Relaxed structures: I-42d SiO2(110) on Pnma BaSi2O5(100)

4 cells of SiO2(110) on 3 of BaSi2O5(100), with [001] along [010]; the film is strained by +4.9% and −0.6% in the plane and −2.4% along its normal. The learned potential PET-MAD placed the film on the substrate, for up to three pairs of terminations. DFT then relaxed up to 6 Å on each side of the interface, with the rest of the substrate held and the rest of the film rigid, and the same atoms of each slab alone.

The interface (18 Ba, 178 O and 80 Si atoms), relaxed in r2SCAN+rVV10:
276
Lattice="0 7.658 0 -13.742 0 0 0 0 51.2" pbc="T T F"
Ba -10.48 1.917 6.685
Ba -5.899 1.917 6.685
Ba -1.319 1.917 6.685
O -12.558 0.407 7.031
O -7.978 0.407 7.031
O -3.397 0.407 7.031
O -12.557 3.424 7.033
O -7.977 3.424 7.033
O -3.396 3.424 7.033
O -13.538 5.745 8.005
O -8.957 5.745 8.005
O -4.376 5.745 8.005
Si -13.089 4.213 8.288
Si -8.508 4.213 8.288
Si -3.928 4.213 8.288
Si -13.089 7.277 8.287
Si -8.508 7.277 8.287
Si -3.927 7.277 8.287
O -9.861 0.405 8.816
O -5.281 0.405 8.816
O -0.7 0.405 8.816
O -9.865 3.428 8.814
O -5.284 3.428 8.814
O -0.703 3.428 8.814
O -12.154 4.273 9.639
O -7.573 4.273 9.639
O -2.992 4.273 9.639
O -12.15 7.214 9.635
O -7.569 7.214 9.635
O -2.988 7.214 9.635
Si -10.821 0.359 10.139
Si -6.241 0.359 10.139
Si -1.66 0.359 10.139
Si -10.823 3.472 10.139
Si -6.242 3.472 10.139
Si -1.661 3.472 10.139
O -11.264 1.915 10.419
O -6.683 1.915 10.419
O -2.103 1.915 10.419
O -10.244 4.107 11.459
O -5.664 4.107 11.459
O -1.083 4.107 11.459
O -10.244 7.38 11.459
O -5.664 7.38 11.459
O -1.083 7.38 11.459
Ba -12.746 5.743 12.029
Ba -8.165 5.743 12.029
Ba -3.584 5.743 12.029
Ba -10.158 1.914 13.205
Ba -5.577 1.914 13.205
Ba -0.996 1.914 13.205
O -12.659 0.278 13.775
O -8.078 0.278 13.775
O -3.498 0.278 13.775
O -12.659 3.551 13.775
O -8.078 3.551 13.775
O -3.498 3.551 13.775
O -11.594 5.743 14.796
O -7.013 5.743 14.796
O -2.433 5.743 14.796
Si -12.073 4.201 15.09
Si -7.493 4.201 15.09
Si -2.912 4.201 15.09
Si -12.073 7.286 15.09
Si -7.493 7.286 15.09
Si -2.912 7.286 15.09
O -10.752 0.453 15.587
O -6.171 0.453 15.587
O -1.591 0.453 15.587
O -10.752 3.376 15.587
O -6.171 3.376 15.587
O -1.591 3.376 15.587
O -13.042 4.282 16.406
O -8.462 4.282 16.406
O -3.881 4.282 16.406
O -13.042 7.205 16.406
O -8.462 7.205 16.406
O -3.881 7.205 16.406
Si -9.783 0.372 16.903
Si -5.202 0.372 16.903
Si -0.622 0.372 16.903
Si -9.783 3.457 16.903
Si -5.202 3.457 16.903
Si -0.622 3.457 16.903
O -9.304 1.914 17.197
O -4.723 1.914 17.197
O -0.142 1.914 17.197
O -10.369 4.107 18.218
O -5.788 4.107 18.218
O -1.207 4.107 18.218
O -10.369 7.38 18.218
O -5.788 7.38 18.218
O -1.207 7.38 18.218
Ba -12.448 5.743 18.788
Ba -7.867 5.743 18.788
Ba -3.287 5.743 18.788
Ba -10.455 1.914 19.964
Ba -5.875 1.914 19.964
Ba -1.294 1.914 19.964
O -12.533 3.645 20.446
O -3.087 0.154 20.52
O -8.265 0.311 20.538
O -7.875 3.502 20.512
O -3.612 3.476 20.552
O -12.549 0.416 20.867
O -9.007 5.621 21.528
O -4.404 5.798 21.558
O -13.475 5.782 21.709
Si -8.526 4.08 21.83
Si -13.07 4.191 21.831
Si -3.77 7.292 21.842
Si -4.041 4.223 21.882
Si -8.494 7.147 21.867
O -5.033 0.597 22.219
O -0.713 3.399 22.214
Si -13.02 7.292 22.162
O -9.838 3.206 22.252
O -5.27 3.458 22.632
O -7.151 6.914 22.741
O -9.513 0.109 22.961
O -0.48 0.415 22.954
O -12.124 4.015 23.132
O -2.962 4.378 23.062
O -7.626 4.08 23.202
O -2.88 7.318 23.216
O -11.956 7.071 23.394
Si -6.042 0.221 23.461
Si -1.595 3.654 23.574
Si -10.714 3.354 23.652
O -6.767 1.643 23.783
Si -6.388 3.197 23.772
Si -1.753 0.606 23.912
Si -10.727 0.278 24.009
O -2.129 2.163 24.003
O -11.032 1.833 24.109
O -10.12 4.33 24.728
O -1.05 4.636 24.664
O -5.487 7.054 24.668
Ba -7.984 5.892 25.155
O -6.051 3.745 25.267
O -10.462 7.209 25.444
O -1.698 0.085 25.465
Ba -3.527 5.622 25.458
Ba -12.496 5.242 25.613
O -12.963 2.758 25.975
O -8.331 0.593 26.511
Si -9.697 7.645 26.91
Si -2.053 0.433 27.043
Si -5.94 3.804 26.977
O -3.625 0.764 27.261
Si -13.712 2.762 27.336
O -4.752 4.743 27.345
O -7.406 4.464 27.39
O -1.182 1.665 27.541
O -5.762 2.301 27.565
O -0.507 4.33 27.61
O -10.964 0.655 27.655
O -9.399 6.15 27.675
O -1.864 6.601 27.708
Si -4.555 1.569 28.357
Si -8.151 5.441 28.482
O -12.775 2.443 28.63
Si -1.062 5.479 28.602
Si -11.459 1.565 28.883
O -3.57 2.619 29.097
O -7.12 6.524 29.058
O -10.263 2.574 29.22
O -13.6 6.378 29.213
O -5.165 0.556 29.462
O -8.624 4.534 29.724
O -1.921 4.697 29.708
O -11.834 0.539 30.084
Si -2.999 3.598 30.241
Si -6.382 7.416 30.181
Si -9.784 3.61 30.344
Si -13.181 7.373 30.433
O -0.651 0.708 30.817
O -7.484 0.792 30.785
O -4.179 4.501 30.841
O -10.992 4.593 30.783
O -2.349 2.652 31.395
O -5.797 6.484 31.383
O -9.258 2.701 31.571
O -12.8 6.408 31.659
Si -8.058 1.7 31.996
Si -1.187 1.7 31.996
Si -11.494 5.529 31.996
Si -4.623 5.529 31.996
O -13.72 2.658 32.482
O -6.849 2.658 32.482
O -10.284 6.487 32.482
O -3.413 6.487 32.482
O -8.562 0.739 33.196
O -1.691 0.739 33.196
O -11.998 4.568 33.196
O -5.127 4.568 33.196
Si -13.21 3.615 33.682
Si -6.339 3.615 33.682
Si -9.775 7.444 33.682
Si -2.904 7.444 33.682
O -10.986 0.74 34.169
O -4.115 0.74 34.169
O -7.55 4.569 34.169
O -0.679 4.569 34.169
O -12.708 2.65 34.88
O -5.837 2.65 34.88
O -9.273 6.479 34.88
O -2.401 6.479 34.88
Si -11.494 1.7 35.368
Si -4.623 1.7 35.368
Si -8.058 5.529 35.368
Si -1.187 5.529 35.368
O -10.284 2.658 35.853
O -3.413 2.658 35.853
O -13.72 6.487 35.853
O -6.849 6.487 35.853
O -11.998 0.739 36.567
O -5.127 0.739 36.567
O -8.562 4.568 36.567
O -1.691 4.568 36.567
Si -9.775 3.615 37.054
Si -2.904 3.615 37.054
Si -13.21 7.444 37.054
Si -6.339 7.444 37.054
O -7.55 0.74 37.541
O -0.679 0.74 37.541
O -10.986 4.569 37.541
O -4.115 4.569 37.541
O -9.273 2.65 38.252
O -2.401 2.65 38.252
O -12.708 6.479 38.252
O -5.837 6.479 38.252
Si -8.058 1.7 38.74
Si -1.187 1.7 38.74
Si -11.494 5.529 38.74
Si -4.623 5.529 38.74
O -13.72 2.658 39.225
O -6.849 2.658 39.225
O -10.284 6.487 39.225
O -3.413 6.487 39.225
O -8.573 0.751 39.946
O -1.703 0.751 39.946
O -12.009 4.58 39.946
O -5.138 4.58 39.946
Si -13.19 3.588 40.437
Si -6.319 3.588 40.437
Si -9.754 7.417 40.437
Si -2.883 7.417 40.437
O -10.979 0.646 41.004
O -4.108 0.646 41.004
O -7.544 4.475 41.004
O -0.673 4.475 41.004
O -12.63 2.624 41.599
O -5.758 2.624 41.599
O -9.194 6.453 41.599
O -2.323 6.453 41.599
Si -11.531 1.598 42.18
Si -4.66 1.598 42.18
Si -8.095 5.427 42.18
Si -1.224 5.427 42.18
O -10.291 2.451 42.792
O -3.42 2.451 42.792
O -13.726 6.28 42.792
O -6.855 6.28 42.792
O -12.24 0.684 43.308
O -5.369 0.684 43.308
O -8.805 4.513 43.308
O -1.934 4.513 43.308
Si -10.21 3.821 43.643
Si -3.339 3.821 43.643
Si -13.646 7.65 43.643
Si -6.775 7.65 43.643
O -7.886 0.551 44.5
O -1.015 0.551 44.5
O -11.322 4.38 44.5
O -4.451 4.38 44.5

The strained slab of I-42d SiO2(110) alone (88 O and 44 Si atoms), relaxed in r2SCAN+rVV10:
132
Lattice="0 7.658 0 -13.742 0 0 0 0 33.6" pbc="T T F"
O -13.557 2.587 7.288
O -6.304 2.688 7.398
Si -6.912 2.825 8.779
Si -0.15 2.79 8.75
O -8.173 1.635 9.085
Si -9.164 0.471 9.283
O -10.715 0.759 9.329
O -1.321 1.587 9.296
O -7.523 4.302 9.271
O -0.691 4.282 9.28
Si -2.349 0.442 9.362
O -3.898 0.755 9.375
O -8.836 6.607 9.528
O -2.042 6.565 9.565
O -12.76 2.477 9.925
O -5.99 2.419 10.103
Si -7.921 5.436 10.303
Si -1.08 5.417 10.311
Si -11.52 1.67 10.453
Si -4.676 1.656 10.525
O -13.671 6.378 10.942
O -10.352 2.659 10.973
O -3.509 2.668 10.991
O -6.772 6.379 10.96
O -8.728 4.725 11.519
O -11.958 0.624 11.616
O -1.844 4.702 11.551
O -5.045 0.596 11.701
Si -9.796 3.661 12.101
Si -2.933 3.656 12.117
Si -13.21 7.387 12.124
Si -6.331 7.378 12.159
O -7.54 0.717 12.612
O -0.67 0.721 12.61
O -11.023 4.561 12.63
O -4.158 4.571 12.625
O -9.206 2.705 13.274
O -2.348 2.697 13.29
O -12.724 6.474 13.366
O -5.877 6.457 13.403
Si -8.058 1.699 13.819
Si -1.187 1.699 13.819
Si -11.493 5.528 13.819
Si -4.622 5.528 13.819
O -13.719 2.657 14.305
O -6.848 2.657 14.305
O -10.284 6.486 14.305
O -3.413 6.486 14.305
O -8.562 0.738 15.019
O -1.691 0.738 15.019
O -11.998 4.567 15.019
O -5.127 4.567 15.019
Si -13.21 3.614 15.505
Si -6.339 3.614 15.505
Si -9.774 7.443 15.505
Si -2.904 7.443 15.505
O -10.986 0.739 15.992
O -4.115 0.739 15.992
O -7.55 4.568 15.992
O -0.679 4.568 15.992
O -12.708 2.649 16.703
O -5.837 2.649 16.703
O -9.272 6.478 16.703
O -2.401 6.478 16.703
Si -11.493 1.699 17.191
Si -4.622 1.699 17.191
Si -8.058 5.528 17.191
Si -1.187 5.528 17.191
O -10.284 2.657 17.676
O -3.413 2.657 17.676
O -13.719 6.486 17.676
O -6.848 6.486 17.676
O -11.998 0.738 18.39
O -5.127 0.738 18.39
O -8.562 4.567 18.39
O -1.691 4.567 18.39
Si -9.774 3.614 18.877
Si -2.904 3.614 18.877
Si -13.21 7.443 18.877
Si -6.339 7.443 18.877
O -7.55 0.739 19.364
O -0.679 0.739 19.364
O -10.986 4.568 19.364
O -4.115 4.568 19.364
O -9.272 2.649 20.075
O -2.401 2.649 20.075
O -12.708 6.478 20.075
O -5.837 6.478 20.075
Si -8.058 1.699 20.563
Si -1.187 1.699 20.563
Si -11.493 5.528 20.563
Si -4.622 5.528 20.563
O -13.719 2.657 21.048
O -6.848 2.657 21.048
O -10.284 6.486 21.048
O -3.413 6.486 21.048
O -8.573 0.75 21.769
O -1.702 0.75 21.769
O -12.009 4.579 21.769
O -5.138 4.579 21.769
Si -13.19 3.587 22.26
Si -6.319 3.587 22.26
Si -9.754 7.416 22.26
Si -2.883 7.416 22.26
O -10.979 0.645 22.827
O -4.108 0.645 22.827
O -7.544 4.474 22.827
O -0.673 4.474 22.827
O -12.629 2.623 23.422
O -5.758 2.623 23.422
O -9.194 6.452 23.422
O -2.323 6.452 23.422
Si -11.53 1.597 24.003
Si -4.659 1.597 24.003
Si -8.095 5.426 24.003
Si -1.224 5.426 24.003
O -10.29 2.45 24.615
O -3.419 2.45 24.615
O -13.726 6.279 24.615
O -6.855 6.279 24.615
O -12.24 0.683 25.131
O -5.369 0.683 25.131
O -8.805 4.512 25.131
O -1.933 4.512 25.131
Si -10.21 3.82 25.466
Si -3.339 3.82 25.466
Si -13.646 7.649 25.466
Si -6.774 7.649 25.466
O -7.886 0.55 26.323
O -1.015 0.55 26.323
O -11.322 4.379 26.323
O -4.45 4.379 26.323
